Relaxed crystal structures

ThRu2B2 (Fddd), relaxed in PBE:
{"group": "Fddd", "origin": 1, "cell": {"a": 6.543, "b": 9.049, "c": 10.104}, "sites": [["Th", "8a", 0, 0, 0], ["Ru", "16g", 0, 0, 0.363], ["B", "16f", 0, 0.3172, 0]]}

MgNiRuB2 (F222), relaxed in PBE:
{"group": "F222", "cell": {"a": 5.354, "b": 8.689, "c": 10.847}, "sites": [["Mg", "4a", 0, 0, 0], ["Mg", "4c", 0.25, 0.25, 0.25], ["Ru", "8g", 0, 0, 0.3753], ["Ni", "8h", 0.25, 0.25, 0.6291], ["B", "8f", 0, 0.3175, 0], ["B", "8i", 0.25, 0.5628, 0.25]]}

NaNiRuB2 (F222), relaxed in PBE:
{"group": "F222", "cell": {"a": 5.948, "b": 8.85, "c": 10.176}, "sites": [["Na", "4a", 0, 0, 0], ["Na", "4c", 0.25, 0.25, 0.25], ["Ru", "8g", 0, 0, 0.3666], ["Ni", "8h", 0.25, 0.25, 0.6231], ["B", "8f", 0, 0.3261, 0], ["B", "8i", 0.25, 0.5683, 0.25]]}
